Relaxed structures from a DFT study of Al substituting for Ni at the Σ5 (210)[001] symmetric tilt grain boundary in CsCl-type NiAl

They can include metastable forms and reference structures, such as a clean host or a free molecule. Learned potentials proposed many of the starting structures, and made any amorphous part.

A periodic cell (88 Al and 88 Ni atoms), relaxed in r2SCAN with the first 24 atoms held:
176
Lattice="5.7275 6.4036 0 -5.7275 6.4036 0 0 0 28.8485" pbc="T T T"
Al -2.148 4.396 0.746
Al 0.716 4.396 0.746
Al 3.58 4.396 0.746
Al 0.716 10.8 0.746
Ni -3.58 6.177 1.605
Ni -0.716 6.177 1.605
Ni 2.148 6.177 1.605
Ni 5.012 6.177 1.605
Al 0.716 1.721 1.888
Al -2.148 8.125 1.888
Al 0.716 8.125 1.888
Al 3.58 8.125 1.888
Ni -2.148 4.043 27.233
Ni 0.716 4.044 27.233
Ni 3.58 4.043 27.233
Ni 0.716 10.447 27.233
Al -0.716 2.226 28.099
Al -3.58 8.63 28.099
Al -0.716 8.63 28.099
Al 2.148 8.63 28.099
Ni -5.012 6.721 28.502
Ni -2.148 6.721 28.502
Ni 0.716 6.721 28.502
Ni 3.58 6.721 28.502
Ni -0.716 3.613 2.638
Ni 2.148 3.613 2.638
Ni -0.716 10.017 2.638
Ni 2.148 10.017 2.638
Al -2.148 5.538 3.388
Al 0.716 5.538 3.388
Al 3.58 5.538 3.388
Al 0.716 11.941 3.388
Ni -0.716 1.113 3.923
Ni -3.58 7.517 3.923
Ni -0.716 7.517 3.923
Ni 2.147 7.517 3.923
Al -2.148 2.99 4.578
Al 0.716 2.989 4.578
Al -2.148 9.393 4.578
Al 0.716 9.393 4.578
Ni -3.58 4.886 5.264
Ni -0.716 4.886 5.264
Ni 2.147 4.886 5.264
Ni -0.716 11.29 5.264
Al -5.012 6.828 5.872
Al -2.149 6.828 5.872
Al 0.715 6.828 5.872
Al 3.579 6.828 5.872
Ni -0.717 2.329 6.486
Ni -3.58 8.733 6.486
Ni -0.717 8.733 6.486
Ni 2.147 8.733 6.486
Al -2.149 4.262 7.172
Al 0.715 4.262 7.172
Al 3.579 4.262 7.172
Al 0.714 10.666 7.172
Ni -3.581 6.2 7.809
Ni -0.718 6.199 7.809
Ni 2.146 6.2 7.809
Ni 5.01 6.2 7.809
Al 0.714 1.716 8.432
Al -2.149 8.119 8.432
Al 0.714 8.119 8.433
Al 3.578 8.12 8.432
Ni -0.718 3.652 9.09
Ni 2.146 3.651 9.09
Ni -0.718 10.055 9.09
Ni 2.145 10.055 9.09
Al -2.15 5.555 9.737
Al 0.714 5.555 9.737
Al 3.578 5.556 9.736
Al 0.713 11.959 9.736
Ni -0.719 1.066 10.37
Ni -3.582 7.469 10.371
Ni -0.719 7.469 10.371
Ni 2.145 7.469 10.371
Al -2.151 2.995 10.969
Al 0.714 2.995 10.969
Al -2.15 9.398 10.97
Al 0.713 9.398 10.97
Ni -3.583 4.883 11.681
Ni -0.719 4.883 11.681
Ni 2.146 4.883 11.681
Ni -0.719 11.287 11.681
Al -5.014 6.826 12.303
Al -2.151 6.825 12.304
Al 0.713 6.825 12.303
Al 3.577 6.826 12.303
Ni -0.719 2.346 12.807
Ni -3.582 8.749 12.808
Ni -0.719 8.748 12.809
Ni 2.145 8.749 12.808
Al -2.15 4.162 13.674
Al 0.714 4.162 13.674
Al 3.577 4.162 13.674
Al 0.713 10.565 13.674
Ni -3.582 6.071 14.079
Ni -0.718 6.072 14.079
Ni 2.146 6.071 14.079
Ni 5.009 6.072 14.078
Al -0.72 1.995 15.169
Al -3.583 8.397 15.169
Al -0.72 8.397 15.17
Al 2.144 8.397 15.169
Ni -5.015 6.616 16.029
Ni -2.151 6.616 16.03
Ni 0.713 6.616 16.03
Ni 3.577 6.616 16.029
Al -3.583 4.668 16.313
Al -0.719 4.668 16.313
Al 2.144 4.668 16.313
Al -0.719 11.071 16.312
Ni -2.152 2.776 17.062
Ni 0.711 2.776 17.062
Ni -2.152 9.179 17.062
Ni 0.712 9.179 17.062
Al -0.719 0.851 17.812
Al -3.583 7.255 17.812
Al -0.719 7.255 17.813
Al 2.145 7.255 17.812
Ni -2.15 5.275 18.348
Ni 0.713 5.275 18.348
Ni 3.577 5.275 18.347
Ni 0.713 11.679 18.347
Al -0.719 3.4 19.003
Al 2.145 3.4 19.003
Al -0.719 9.803 19.003
Al 2.145 9.803 19.003
Ni 0.713 1.502 19.689
Ni -2.151 7.906 19.689
Ni 0.713 7.906 19.689
Ni 3.577 7.906 19.689
Al -3.582 5.964 20.296
Al -0.718 5.965 20.296
Al 2.146 5.964 20.296
Al 5.009 5.964 20.296
Ni -2.15 4.059 20.911
Ni 0.714 4.059 20.911
Ni 3.578 4.059 20.911
Ni 0.714 10.463 20.911
Al -0.718 2.127 21.597
Al -3.582 8.53 21.597
Al -0.718 8.53 21.597
Al 2.146 8.53 21.597
Ni -5.013 6.592 22.233
Ni -2.149 6.592 22.233
Ni 0.715 6.592 22.233
Ni 3.578 6.592 22.233
Al -3.581 4.672 22.857
Al -0.717 4.673 22.857
Al 2.147 4.672 22.857
Al -0.717 11.076 22.857
Ni -2.149 2.737 23.515
Ni 0.715 2.737 23.515
Ni -2.149 9.14 23.515
Ni 0.715 9.14 23.515
Al -0.717 0.833 24.161
Al -3.58 7.236 24.161
Al -0.717 7.236 24.161
Al 2.147 7.236 24.161
Ni -2.148 5.323 24.795
Ni 0.716 5.323 24.795
Ni 3.579 5.323 24.795
Ni 0.715 11.726 24.795
Al -0.716 3.394 25.395
Al 2.147 3.394 25.395
Al -0.716 9.797 25.395
Al 2.148 9.797 25.395
Ni 0.716 1.505 26.105
Ni -2.148 7.909 26.105
Ni 0.716 7.909 26.105
Ni 3.58 7.909 26.105
Al -3.58 5.967 26.727
Al -0.716 5.967 26.727
Al 2.148 5.967 26.728
Al 5.012 5.967 26.727

A slab (89 Al and 87 Ni atoms), relaxed in r2SCAN with the first 24 atoms held:
176
Lattice="5.7275 6.4036 0 -5.7275 6.4036 0 0 0 40.62" pbc="T T F"
Ni -2.148 4.039 18.481
Ni 0.717 4.04 18.481
Ni 3.581 4.039 18.481
Ni 0.717 10.443 18.481
Al -0.716 2.218 19.343
Al -3.579 8.622 19.343
Al -0.715 8.622 19.343
Al 2.149 8.622 19.343
Ni -5.011 6.712 19.749
Ni -2.147 6.712 19.749
Ni 0.717 6.712 19.749
Ni 3.58 6.712 19.749
Al -2.148 4.391 20.841
Al 0.717 4.391 20.841
Al 3.581 4.391 20.841
Al 0.717 10.795 20.841
Ni -3.579 6.17 21.699
Ni -0.716 6.17 21.699
Ni 2.149 6.17 21.699
Ni 5.013 6.17 21.699
Al 0.717 1.718 21.979
Al -2.147 8.121 21.979
Al 0.717 8.121 21.979
Al 3.58 8.121 21.979
Al -0.721 1.96 6.501
Al -3.585 8.364 6.501
Al -0.722 8.364 6.501
Al 2.143 8.364 6.501
Ni -5.016 6.611 7.211
Ni -2.153 6.611 7.211
Ni 0.711 6.612 7.211
Ni 3.575 6.612 7.211
Al -3.585 4.703 7.622
Al -0.721 4.703 7.622
Al 2.143 4.703 7.622
Al -0.721 11.106 7.622
Ni -2.153 2.81 8.293
Ni 0.711 2.81 8.293
Ni -2.154 9.213 8.293
Ni 0.71 9.213 8.293
Al -0.72 0.843 9.044
Al -3.584 7.247 9.044
Al -0.72 7.247 9.044
Al 2.143 7.247 9.044
Ni -2.152 5.286 9.629
Ni 0.712 5.286 9.629
Ni 3.576 5.286 9.629
Ni 0.712 11.689 9.629
Al -0.719 3.381 10.254
Al 2.145 3.381 10.254
Al -0.719 9.784 10.254
Al 2.144 9.784 10.254
Ni 0.713 1.471 10.949
Ni -2.151 7.874 10.95
Ni 0.712 7.874 10.949
Ni 3.576 7.874 10.949
Al -3.582 5.943 11.555
Al -0.719 5.943 11.555
Al 2.145 5.943 11.555
Al 5.009 5.943 11.555
Ni -2.15 4.025 12.177
Ni 0.714 4.025 12.177
Ni 3.578 4.025 12.178
Ni 0.714 10.429 12.177
Al -0.718 2.102 12.848
Al -3.581 8.505 12.849
Al -0.718 8.505 12.849
Al 2.146 8.505 12.848
Ni -5.013 6.572 13.493
Ni -2.149 6.571 13.493
Ni 0.715 6.571 13.493
Ni 3.579 6.572 13.493
Al -3.581 4.656 14.11
Al -0.717 4.656 14.11
Al 2.147 4.656 14.11
Al -0.717 11.059 14.11
Ni -2.148 2.727 14.76
Ni 0.716 2.727 14.76
Ni -2.148 9.131 14.761
Ni 0.716 9.131 14.761
Al -0.716 0.826 15.415
Al -3.58 7.23 15.415
Al -0.716 7.23 15.415
Al 2.148 7.23 15.415
Ni -2.148 5.317 16.038
Ni 0.716 5.317 16.038
Ni 3.58 5.317 16.038
Ni 0.716 11.721 16.038
Al -0.716 3.387 16.643
Al 2.148 3.387 16.643
Al -0.715 9.79 16.643
Al 2.148 9.79 16.643
Ni 0.716 1.501 17.354
Ni -2.148 7.905 17.354
Ni 0.716 7.905 17.354
Ni 3.58 7.904 17.354
Al -3.579 5.962 17.974
Al -0.715 5.962 17.974
Al 2.148 5.962 17.974
Al 5.012 5.962 17.974
Ni -0.715 3.608 22.731
Ni 2.15 3.609 22.73
Ni -0.714 10.014 22.73
Ni 2.148 10.012 22.73
Al -2.147 5.532 23.483
Al 0.717 5.532 23.483
Al 3.58 5.534 23.483
Al 0.717 11.937 23.483
Ni -0.715 1.112 24.016
Ni -3.577 7.515 24.012
Ni -0.716 7.514 24.008
Ni 2.146 7.515 24.012
Al -2.15 2.985 24.671
Al 0.719 2.985 24.671
Al -2.145 9.39 24.671
Al 0.714 9.39 24.671
Ni -3.58 4.883 25.365
Ni -0.716 4.877 25.359
Ni 2.148 4.883 25.365
Ni -0.716 11.29 25.364
Al -5.007 6.827 25.957
Al -2.144 6.823 25.958
Al 0.71 6.824 25.957
Al 3.574 6.827 25.956
Ni -0.716 2.327 26.581
Ni -3.571 8.732 26.581
Ni -0.716 8.729 26.58
Ni 2.139 8.732 26.581
Al -2.151 4.249 27.268
Al 0.717 4.249 27.267
Al 3.583 4.25 27.272
Al 0.711 10.654 27.272
Ni -3.571 6.187 27.889
Ni -0.717 6.18 27.898
Ni 2.137 6.188 27.889
Ni 5.011 6.193 27.878
Al 0.725 1.706 28.51
Al -2.136 8.11 28.524
Al 0.701 8.11 28.523
Al 3.568 8.111 28.51
Ni -0.717 3.612 29.18
Ni 2.149 3.616 29.193
Ni -0.718 10.028 29.215
Ni 2.143 10.02 29.194
Al -2.144 5.54 29.819
Al 0.708 5.541 29.819
Al 3.575 5.542 29.794
Al 0.716 11.945 29.795
Ni -0.718 1.074 30.394
Ni -3.564 7.466 30.422
Ni 2.127 7.467 30.421
Ni -0.719 7.458 30.481
Al -2.14 2.991 31.116
Al 0.702 2.99 31.116
Al -2.157 9.377 31.126
Al 0.719 9.378 31.126
Ni -3.584 4.901 31.714
Ni -0.719 4.913 31.734
Ni 2.145 4.901 31.712
Ni -0.72 11.31 31.716
Al -5.018 6.858 32.282
Al 3.578 6.859 32.282
Al -2.183 6.86 32.431
Al 0.744 6.861 32.432
Ni -0.719 2.339 33.035
Ni 2.1 2.371 32.986
Ni -0.72 8.766 32.992
Ni 2.189 8.776 32.985
Al 3.571 4.201 33.703
Al -2.171 4.3 33.728
Al 0.732 4.3 33.727
Al 0.716 10.606 33.703
Ni -3.787 6.186 34.137
Ni -0.72 6.179 34.147
Ni 2.349 6.186 34.138
Al 5.005 6.456 34.486

A slab (89 Al and 87 Ni atoms), relaxed in r2SCAN with the first 24 atoms held:
176
Lattice="5.7275 6.4036 0 -5.7275 6.4036 0 0 0 40.62" pbc="T T F"
Ni -2.148 4.039 18.481
Ni 0.717 4.04 18.481
Ni 3.581 4.039 18.481
Ni 0.717 10.443 18.481
Al -0.716 2.218 19.343
Al -3.579 8.622 19.343
Al -0.715 8.622 19.343
Al 2.149 8.622 19.343
Ni -5.011 6.712 19.749
Ni -2.147 6.712 19.749
Ni 0.717 6.712 19.749
Ni 3.58 6.712 19.749
Al -2.148 4.391 20.841
Al 0.717 4.391 20.841
Al 3.581 4.391 20.841
Al 0.717 10.795 20.841
Ni -3.579 6.17 21.699
Ni -0.716 6.17 21.699
Ni 2.149 6.17 21.699
Ni 5.013 6.17 21.699
Al 0.717 1.718 21.979
Al -2.147 8.121 21.979
Al 0.717 8.121 21.979
Al 3.58 8.121 21.979
Al -0.721 1.966 6.499
Al -3.585 8.37 6.499
Al -0.721 8.37 6.499
Al 2.142 8.37 6.499
Ni -5.017 6.618 7.209
Ni -2.153 6.618 7.209
Ni 0.71 6.618 7.209
Ni 3.575 6.618 7.209
Al -3.585 4.709 7.62
Al -0.721 4.709 7.62
Al 2.142 4.709 7.62
Al -0.721 11.113 7.62
Ni -2.153 2.816 8.291
Ni 0.711 2.816 8.291
Ni -2.154 9.22 8.291
Ni 0.71 9.22 8.291
Al -0.72 0.849 9.042
Al -3.584 7.252 9.042
Al -0.721 7.252 9.042
Al 2.143 7.253 9.042
Ni -2.152 5.291 9.627
Ni 0.712 5.292 9.627
Ni 3.576 5.292 9.627
Ni 0.712 11.695 9.627
Al -0.719 3.386 10.252
Al 2.144 3.386 10.252
Al -0.719 9.79 10.252
Al 2.144 9.79 10.252
Ni 0.712 1.476 10.948
Ni -2.151 7.879 10.948
Ni 0.712 7.879 10.948
Ni 3.576 7.879 10.948
Al -3.582 5.948 11.554
Al -0.719 5.948 11.554
Al 2.145 5.948 11.554
Al 5.009 5.948 11.554
Ni -2.15 4.03 12.176
Ni 0.714 4.03 12.176
Ni 3.578 4.03 12.176
Ni 0.714 10.433 12.176
Al -0.718 2.106 12.847
Al -3.582 8.509 12.847
Al -0.718 8.509 12.847
Al 2.146 8.509 12.847
Ni -5.013 6.575 13.492
Ni -2.149 6.575 13.492
Ni 0.715 6.575 13.492
Ni 3.579 6.575 13.492
Al -3.581 4.659 14.109
Al -0.717 4.659 14.109
Al 2.147 4.659 14.109
Al -0.717 11.062 14.109
Ni -2.148 2.73 14.76
Ni 0.715 2.73 14.76
Ni -2.148 9.133 14.76
Ni 0.715 9.133 14.76
Al -0.716 0.829 15.414
Al -3.58 7.232 15.414
Al -0.716 7.232 15.414
Al 2.148 7.232 15.414
Ni -2.148 5.319 16.038
Ni 0.716 5.319 16.038
Ni 3.58 5.319 16.038
Ni 0.716 11.723 16.038
Al -0.716 3.388 16.643
Al 2.148 3.388 16.643
Al -0.716 9.792 16.643
Al 2.148 9.792 16.643
Ni 0.716 1.502 17.354
Ni -2.148 7.905 17.354
Ni 0.716 7.905 17.354
Ni 3.58 7.906 17.354
Al -3.579 5.962 17.973
Al -0.715 5.962 17.974
Al 2.148 5.962 17.973
Al 5.012 5.962 17.974
Ni -0.715 3.61 22.732
Ni 2.147 3.61 22.73
Ni -0.714 10.014 22.73
Ni 2.151 10.014 22.73
Al -2.146 5.536 23.486
Al 0.716 5.536 23.485
Al 3.578 5.536 23.484
Al 0.718 11.939 23.484
Ni -0.716 1.113 24.01
Ni -3.58 7.52 24.01
Ni -0.716 7.521 24.01
Ni 2.148 7.52 24.011
Al -2.144 2.99 24.675
Al 0.713 2.99 24.675
Al -2.149 9.396 24.67
Al 0.718 9.396 24.67
Ni -3.577 4.886 25.369
Ni -0.716 4.891 25.376
Ni 2.145 4.886 25.368
Ni -0.716 11.294 25.363
Al -5.011 6.833 25.956
Al -2.148 6.834 25.954
Al 0.715 6.834 25.954
Al 3.578 6.833 25.956
Ni -0.717 2.331 26.594
Ni -3.58 8.741 26.582
Ni -0.717 8.749 26.576
Ni 2.147 8.741 26.582
Al -2.15 4.249 27.281
Al 0.716 4.249 27.281
Al 3.58 4.26 27.271
Al 0.713 10.664 27.271
Ni -3.575 6.196 27.881
Ni -0.717 6.185 27.881
Ni 2.141 6.196 27.882
Ni 5.01 6.2 27.882
Al 0.723 1.714 28.527
Al -2.145 8.117 28.508
Al 0.71 8.117 28.507
Al 3.57 8.117 28.527
Ni -0.718 3.596 29.223
Ni 2.172 3.617 29.205
Ni -0.718 10.038 29.204
Ni 2.12 10.021 29.205
Al -2.154 5.527 29.797
Al 0.718 5.527 29.797
Al 3.573 5.577 29.798
Al 0.718 11.981 29.797
Ni -0.719 1.097 30.447
Ni -3.549 7.489 30.436
Ni -0.719 7.456 30.388
Ni 2.112 7.489 30.435
Al -2.191 2.982 31.148
Al 0.752 2.982 31.148
Al -2.095 9.4 31.16
Al 0.658 9.4 31.16
Ni -3.632 4.9 31.703
Ni -0.719 4.856 31.705
Ni 2.193 4.9 31.704
Ni -0.719 11.416 31.671
Al -2.134 6.801 32.29
Al 0.695 6.801 32.291
Al -4.983 6.92 32.388
Al 3.544 6.919 32.389
Ni -0.719 2.405 33.009
Ni -3.449 8.788 33.052
Ni 2.012 8.787 33.053
Al -2.194 4.239 33.717
Al 0.755 4.24 33.718
Al 3.576 4.425 33.737
Al 0.712 10.827 33.736
Al -0.722 8.518 33.877
Ni -0.72 6.14 34.08
Ni -3.473 6.265 34.117
Ni 2.033 6.266 34.118
Ni 5.009 6.323 34.114

A slab (88 Al and 88 Ni atoms), relaxed in r2SCAN with the first 24 atoms held:
176
Lattice="5.7275 6.4036 0 -5.7275 6.4036 0 0 0 40.62" pbc="T T F"
Ni -2.148 4.039 18.481
Ni 0.717 4.04 18.481
Ni 3.581 4.039 18.481
Ni 0.717 10.443 18.481
Al -0.716 2.218 19.343
Al -3.579 8.622 19.343
Al -0.715 8.622 19.343
Al 2.149 8.622 19.343
Ni -5.011 6.712 19.749
Ni -2.147 6.712 19.749
Ni 0.717 6.712 19.749
Ni 3.58 6.712 19.749
Al -2.148 4.391 20.841
Al 0.717 4.391 20.841
Al 3.581 4.391 20.841
Al 0.717 10.795 20.841
Ni -3.579 6.17 21.699
Ni -0.716 6.17 21.699
Ni 2.149 6.17 21.699
Ni 5.013 6.17 21.699
Al 0.717 1.718 21.979
Al -2.147 8.121 21.979
Al 0.717 8.121 21.979
Al 3.58 8.121 21.979
Al -0.721 1.965 6.5
Al -3.585 8.369 6.499
Al -0.721 8.369 6.5
Al 2.142 8.369 6.5
Ni -5.017 6.617 7.21
Ni -2.153 6.617 7.21
Ni 0.711 6.617 7.21
Ni 3.574 6.617 7.21
Al -3.585 4.708 7.62
Al -0.721 4.708 7.62
Al 2.142 4.708 7.62
Al -0.721 11.112 7.62
Ni -2.153 2.815 8.291
Ni 0.71 2.815 8.291
Ni -2.154 9.219 8.291
Ni 0.71 9.219 8.291
Al -0.721 0.848 9.043
Al -3.584 7.252 9.043
Al -0.721 7.251 9.043
Al 2.143 7.252 9.043
Ni -2.152 5.291 9.627
Ni 0.712 5.291 9.627
Ni 3.576 5.291 9.627
Ni 0.712 11.694 9.627
Al -0.72 3.386 10.253
Al 2.144 3.385 10.253
Al -0.72 9.789 10.253
Al 2.144 9.789 10.253
Ni 0.712 1.475 10.948
Ni -2.151 7.878 10.948
Ni 0.712 7.878 10.948
Ni 3.576 7.878 10.948
Al -3.583 5.947 11.554
Al -0.719 5.947 11.554
Al 2.145 5.947 11.554
Al 5.009 5.947 11.554
Ni -2.15 4.029 12.176
Ni 0.714 4.029 12.176
Ni 3.577 4.029 12.176
Ni 0.714 10.432 12.176
Al -0.718 2.105 12.848
Al -3.582 8.509 12.848
Al -0.718 8.508 12.848
Al 2.146 8.508 12.848
Ni -5.013 6.574 13.493
Ni -2.149 6.574 13.493
Ni 0.715 6.574 13.493
Ni 3.579 6.574 13.493
Al -3.581 4.658 14.11
Al -0.717 4.658 14.11
Al 2.147 4.658 14.11
Al -0.717 11.062 14.11
Ni -2.148 2.729 14.76
Ni 0.715 2.729 14.76
Ni -2.148 9.133 14.76
Ni 0.715 9.133 14.76
Al -0.716 0.828 15.415
Al -3.58 7.232 15.415
Al -0.716 7.231 15.415
Al 2.148 7.231 15.415
Ni -2.148 5.319 16.038
Ni 0.716 5.319 16.038
Ni 3.58 5.319 16.038
Ni 0.716 11.722 16.038
Al -0.716 3.388 16.643
Al 2.148 3.388 16.643
Al -0.716 9.791 16.643
Al 2.148 9.791 16.643
Ni 0.716 1.502 17.354
Ni -2.147 7.905 17.354
Ni 0.716 7.905 17.354
Ni 3.58 7.905 17.354
Al -3.579 5.962 17.973
Al -0.716 5.962 17.974
Al 2.148 5.962 17.973
Al 5.012 5.962 17.974
Ni -0.715 3.609 22.73
Ni 2.149 3.609 22.73
Ni -0.714 10.013 22.73
Ni 2.149 10.013 22.73
Al -2.147 5.535 23.484
Al 0.717 5.535 23.484
Al 3.581 5.535 23.484
Al 0.717 11.938 23.484
Ni -0.716 1.115 24.012
Ni -3.579 7.518 24.012
Ni -0.716 7.518 24.012
Ni 2.148 7.518 24.012
Al -2.147 2.99 24.673
Al 0.716 2.99 24.673
Al -2.147 9.393 24.673
Al 0.716 9.393 24.673
Ni -3.58 4.888 25.365
Ni -0.716 4.888 25.365
Ni 2.148 4.888 25.364
Ni -0.716 11.291 25.365
Al -5.012 6.831 25.957
Al -2.148 6.831 25.957
Al 0.715 6.831 25.957
Al 3.579 6.831 25.957
Ni -0.716 2.333 26.586
Ni -3.58 8.737 26.586
Ni -0.716 8.737 26.586
Ni 2.147 8.737 26.586
Al -2.149 4.256 27.269
Al 0.715 4.256 27.269
Al 3.579 4.256 27.269
Al 0.715 10.659 27.269
Ni -3.581 6.193 27.888
Ni -0.717 6.193 27.888
Ni 2.147 6.193 27.888
Ni 5.01 6.194 27.888
Al 0.715 1.709 28.521
Al -2.149 8.112 28.521
Al 0.715 8.112 28.521
Al 3.579 8.112 28.521
Ni -0.718 3.618 29.191
Ni 2.146 3.618 29.191
Ni -0.718 10.022 29.191
Ni 2.146 10.022 29.191
Al -2.15 5.546 29.805
Al 0.714 5.546 29.805
Al 3.578 5.546 29.805
Al 0.714 11.95 29.805
Ni -0.718 1.06 30.434
Ni -3.582 7.464 30.434
Ni -0.718 7.463 30.434
Ni 2.146 7.464 30.434
Al -2.15 2.987 31.121
Al 0.714 2.987 31.121
Al -2.15 9.39 31.121
Al 0.713 9.39 31.121
Ni -3.583 4.913 31.704
Ni -0.719 4.913 31.704
Ni 2.145 4.913 31.704
Ni -0.719 11.316 31.704
Al -5.014 6.875 32.377
Al -2.151 6.875 32.377
Al 0.713 6.875 32.377
Al 3.577 6.875 32.377
Ni -0.718 2.387 32.994
Ni -3.582 8.79 32.994
Ni -0.718 8.79 32.994
Ni 2.145 8.79 32.994
Al -2.15 4.273 33.716
Al 0.713 4.273 33.716
Al 3.577 4.273 33.716
Al 0.713 10.677 33.716
Ni -3.582 6.186 34.119
Ni -0.719 6.186 34.119
Ni 2.145 6.186 34.119
Ni 5.009 6.185 34.119
